Relaxed surfaces of Ba3AlAs3 (Cmce)

Miller indices refer to the conventional cell with roughly a = 19.9 Å, b = 6.8 Å, c = 13.2 Å. A slab's termination, or an adsorbate's site, needn't be the most stable one. Unless it was free, the lattice is the bulk crystal's, which may come from another functional.

A (001) slab with O added as an adsorbate (4 Al, 12 As, 12 Ba and 1 O atoms), relaxed in r2SCAN+rVV10 with the first 19 atoms held:
29
Lattice="6.8762 0 0 3.4381 9.9213 0 0 0 26.5415" pbc="T T F"
Ba 2.162 0 6.634
Ba 4.795 3.548 7.034
Ba 8.234 6.373 7.034
As 1.372 3.11 7.188
As 4.81 6.812 7.188
As 5.472 0 7.361
Al 6.87 1.624 8.685
Al 3.432 8.297 8.685
As 1.39 0 9.975
As 5.535 3.11 10.234
As 8.973 6.811 10.234
Ba 2.13 3.473 10.445
Ba 5.568 6.448 10.445
Ba 4.582 0 10.704
Ba 1.144 0 13.338
Ba 5.568 3.473 13.597
Ba 9.006 6.448 13.597
As 2.097 3.11 13.807
As 5.535 6.811 13.807
As 4.834 0.026 14.072
Al 3.352 1.59 15.331
Al 6.89 8.296 15.354
As 5.438 9.898 16.666
As 4.603 3.281 16.803
As 8.228 6.811 16.851
Ba 4.741 6.547 17.036
Ba 8.003 3.508 17.104
Ba 5.496 0.091 17.489
O 5.88 2.5 17.905

A (001) slab with O added as an adsorbate (4 Al, 12 As, 12 Ba and 1 O atoms), relaxed in r2SCAN+rVV10 with the first 19 atoms held:
29
Lattice="6.8762 0 0 3.4381 9.9213 0 0 0 26.5415" pbc="T T F"
Ba 2.162 0 6.634
Ba 4.795 3.548 7.034
Ba 8.234 6.373 7.034
As 1.372 3.11 7.188
As 4.81 6.812 7.188
As 5.472 0 7.361
Al 6.87 1.624 8.685
Al 3.432 8.297 8.685
As 1.39 0 9.975
As 5.535 3.11 10.234
As 8.973 6.811 10.234
Ba 2.13 3.473 10.445
Ba 5.568 6.448 10.445
Ba 4.582 0 10.704
Ba 1.144 0 13.338
Ba 5.568 3.473 13.597
Ba 9.006 6.448 13.597
As 2.097 3.11 13.807
As 5.535 6.811 13.807
As 4.67 0.03 14.153
Al 3.526 1.854 15.397
Al 6.815 8.198 15.364
As 5.077 9.59 16.68
As 5.05 3.247 16.798
O 2.761 1.188 16.875
As 8.269 6.808 16.85
Ba 1.361 3.536 17.09
Ba 4.742 6.366 17.078
Ba 5.198 0.046 17.55

A (001) slab with O added as an adsorbate (4 Al, 12 As, 12 Ba and 1 O atoms), relaxed in r2SCAN+rVV10 with the first 19 atoms held:
29
Lattice="6.8762 0 0 3.4381 9.9213 0 0 0 26.5415" pbc="T T F"
Ba 2.162 0 6.634
Ba 4.795 3.548 7.034
Ba 8.234 6.373 7.034
As 1.372 3.11 7.188
As 4.81 6.812 7.188
As 5.472 0 7.361
Al 6.87 1.624 8.685
Al 3.432 8.297 8.685
As 1.39 0 9.975
As 5.535 3.11 10.234
As 8.973 6.811 10.234
Ba 2.13 3.473 10.445
Ba 5.568 6.448 10.445
Ba 4.582 0 10.704
Ba 1.144 0 13.338
Ba 5.568 3.473 13.597
Ba 9.006 6.448 13.597
As 2.097 3.11 13.807
As 5.535 6.811 13.807
As 8.157 9.847 14.114
Al 3.449 1.681 15.329
Al 6.938 8.131 15.473
As 1.877 0.042 16.464
As 4.777 3.055 16.875
Ba 4.721 6.246 17.022
As 8.229 6.694 16.958
Ba 1.308 3.256 17.211
Ba 9.101 9.908 17.508
O 1.165 0.702 18.009

A (001) slab with S added as an adsorbate (4 Al, 12 As, 12 Ba and 1 S atoms), relaxed in r2SCAN+rVV10 with the first 19 atoms held:
29
Lattice="6.8762 0 0 3.4381 9.9213 0 0 0 26.5415" pbc="T T F"
Ba 2.162 0 6.634
Ba 4.795 3.548 7.034
Ba 8.234 6.373 7.034
As 1.372 3.11 7.188
As 4.81 6.812 7.188
As 5.472 0 7.361
Al 6.87 1.624 8.685
Al 3.432 8.297 8.685
As 1.39 0 9.975
As 5.535 3.11 10.234
As 8.973 6.811 10.234
Ba 2.13 3.473 10.445
Ba 5.568 6.448 10.445
Ba 4.582 0 10.704
Ba 1.144 0 13.338
Ba 5.568 3.473 13.597
Ba 9.006 6.448 13.597
As 2.097 3.11 13.807
As 5.535 6.811 13.807
As 4.818 0.037 14.07
Al 3.309 1.569 15.318
Al 6.882 8.302 15.355
As 4.562 3.365 16.638
As 1.995 0 16.686
As 8.271 6.891 16.869
Ba 8.093 3.614 17.135
Ba 4.816 6.51 17.181
Ba 5.518 0.147 17.463
S 5.484 3.015 18.703

A (001) slab with S added as an adsorbate (4 Al, 12 As, 12 Ba and 1 S atoms), relaxed in r2SCAN+rVV10 with the first 19 atoms held:
29
Lattice="6.8762 0 0 3.4381 9.9213 0 0 0 26.5415" pbc="T T F"
Ba 2.162 0 6.634
Ba 4.795 3.548 7.034
Ba 8.234 6.373 7.034
As 1.372 3.11 7.188
As 4.81 6.812 7.188
As 5.472 0 7.361
Al 6.87 1.624 8.685
Al 3.432 8.297 8.685
As 1.39 0 9.975
As 5.535 3.11 10.234
As 8.973 6.811 10.234
Ba 2.13 3.473 10.445
Ba 5.568 6.448 10.445
Ba 4.582 0 10.704
Ba 1.144 0 13.338
Ba 5.568 3.473 13.597
Ba 9.006 6.448 13.597
As 2.097 3.11 13.807
As 5.535 6.811 13.807
As 4.848 0.001 14.081
Al 3.369 1.556 15.284
Al 6.869 8.28 15.368
As 5.036 3.049 16.647
As 2.056 0.013 16.717
As 8.278 6.828 16.85
Ba 1.551 3.574 17.156
Ba 4.842 6.325 17.152
Ba 8.954 9.902 17.555
S 4.282 3.622 18.701

A (001) slab with S added as an adsorbate (4 Al, 12 As, 12 Ba and 1 S atoms), relaxed in r2SCAN+rVV10 with the first 19 atoms held:
29
Lattice="6.8762 0 0 3.4381 9.9213 0 0 0 26.5415" pbc="T T F"
Ba 2.162 0 6.634
Ba 4.795 3.548 7.034
Ba 8.234 6.373 7.034
As 1.372 3.11 7.188
As 4.81 6.812 7.188
As 5.472 0 7.361
Al 6.87 1.624 8.685
Al 3.432 8.297 8.685
As 1.39 0 9.975
As 5.535 3.11 10.234
As 8.973 6.811 10.234
Ba 2.13 3.473 10.445
Ba 5.568 6.448 10.445
Ba 4.582 0 10.704
Ba 1.144 0 13.338
Ba 5.568 3.473 13.597
Ba 9.006 6.448 13.597
As 2.097 3.11 13.807
As 5.535 6.811 13.807
As 4.783 0.015 14.103
Al 6.909 8.222 15.338
Al 3.482 1.72 15.369
As 1.834 0.003 16.44
As 4.756 3.142 16.913
As 8.193 6.806 16.889
Ba 1.298 3.471 17.116
Ba 4.749 6.536 17.166
Ba 8.855 9.917 17.711
S 5.049 9.759 18.663

A (001) slab (4 Al, 12 As and 12 Ba atoms), relaxed in r2SCAN+rVV10 with the first 19 atoms held:
28
Lattice="6.8762 0 0 3.4381 9.9213 0 0 0 26.5415" pbc="T T F"
Ba 2.162 0 6.634
Ba 4.795 3.548 7.034
Ba 8.234 6.373 7.034
As 1.372 3.11 7.188
As 4.81 6.812 7.188
As 5.472 0 7.361
Al 6.87 1.624 8.685
Al 3.432 8.297 8.685
As 1.39 0 9.975
As 5.535 3.11 10.234
As 8.973 6.811 10.234
Ba 2.13 3.473 10.445
Ba 5.568 6.448 10.445
Ba 4.582 0 10.704
Ba 1.144 0 13.338
Ba 5.568 3.473 13.597
Ba 9.006 6.448 13.597
As 2.097 3.11 13.807
As 5.535 6.811 13.807
As 4.83 0.001 14.066
Al 3.433 1.623 15.357
Al 6.871 8.297 15.355
As 5.472 9.918 16.68
As 4.808 3.109 16.857
As 8.25 6.813 16.854
Ba 1.356 3.549 17.007
Ba 4.797 6.373 17.007
Ba 9.04 9.92 17.408

A (001) slab (4 Al, 12 As and 12 Ba atoms), relaxed in HSE06+D4 with the first 19 atoms held:
28
Lattice="6.8762 0 0 3.4381 9.9213 0 0 0 26.5415" pbc="T T F"
Ba 2.162 0 6.634
Ba 4.795 3.548 7.034
Ba 8.234 6.373 7.034
As 1.372 3.11 7.188
As 4.81 6.812 7.188
As 5.472 0 7.361
Al 6.87 1.624 8.685
Al 3.432 8.297 8.685
As 1.39 0 9.975
As 5.535 3.11 10.234
As 8.973 6.811 10.234
Ba 2.13 3.473 10.445
Ba 5.568 6.448 10.445
Ba 4.582 0 10.704
Ba 1.144 0 13.338
Ba 5.568 3.473 13.597
Ba 9.006 6.448 13.597
As 2.097 3.11 13.807
As 5.535 6.811 13.807
As 4.831 0 14.042
Al 3.436 1.622 15.329
Al 6.874 8.299 15.329
As 2.044 0 16.659
As 4.832 3.096 16.827
As 8.27 6.825 16.827
Ba 1.399 3.554 17.024
Ba 4.837 6.368 17.024
Ba 5.599 0 17.362

A (001) slab with O added as an adsorbate (4 Al, 12 As, 12 Ba and 1 O atoms), relaxed in HSE06+D4 with the first 19 atoms held:
29
Lattice="6.8762 0 0 3.4381 9.9213 0 0 0 26.5415" pbc="T T F"
Ba 2.162 0 6.634
Ba 4.795 3.548 7.034
Ba 8.234 6.373 7.034
As 1.372 3.11 7.188
As 4.81 6.812 7.188
As 5.472 0 7.361
Al 6.87 1.624 8.685
Al 3.432 8.297 8.685
As 1.39 0 9.975
As 5.535 3.11 10.234
As 8.973 6.811 10.234
Ba 2.13 3.473 10.445
Ba 5.568 6.448 10.445
Ba 4.582 0 10.704
Ba 1.144 0 13.338
Ba 5.568 3.473 13.597
Ba 9.006 6.448 13.597
As 2.097 3.11 13.807
As 5.535 6.811 13.807
As 4.836 0.03 14.048
Al 3.359 1.589 15.309
Al 6.896 8.298 15.333
As 5.46 9.9 16.649
As 4.609 3.271 16.768
As 8.25 6.819 16.814
Ba 4.757 6.538 17.01
Ba 8.025 3.503 17.085
Ba 5.507 0.094 17.442
O 5.901 2.497 17.84

A (001) slab with S added as an adsorbate (4 Al, 12 As, 12 Ba and 1 S atoms), relaxed in HSE06+D4 with the first 19 atoms held:
29
Lattice="6.8762 0 0 3.4381 9.9213 0 0 0 26.5415" pbc="T T F"
Ba 2.162 0 6.634
Ba 4.795 3.548 7.034
Ba 8.234 6.373 7.034
As 1.372 3.11 7.188
As 4.81 6.812 7.188
As 5.472 0 7.361
Al 6.87 1.624 8.685
Al 3.432 8.297 8.685
As 1.39 0 9.975
As 5.535 3.11 10.234
As 8.973 6.811 10.234
Ba 2.13 3.473 10.445
Ba 5.568 6.448 10.445
Ba 4.582 0 10.704
Ba 1.144 0 13.338
Ba 5.568 3.473 13.597
Ba 9.006 6.448 13.597
As 2.097 3.11 13.807
As 5.535 6.811 13.807
As 4.784 0.025 14.094
Al 6.904 8.228 15.312
Al 3.495 1.732 15.359
As 1.869 0.016 16.424
As 8.223 6.833 16.848
As 4.791 3.146 16.883
Ba 1.331 3.523 17.063
Ba 4.803 6.552 17.232
Ba 5.488 0.014 17.601
S 5.039 9.692 18.631
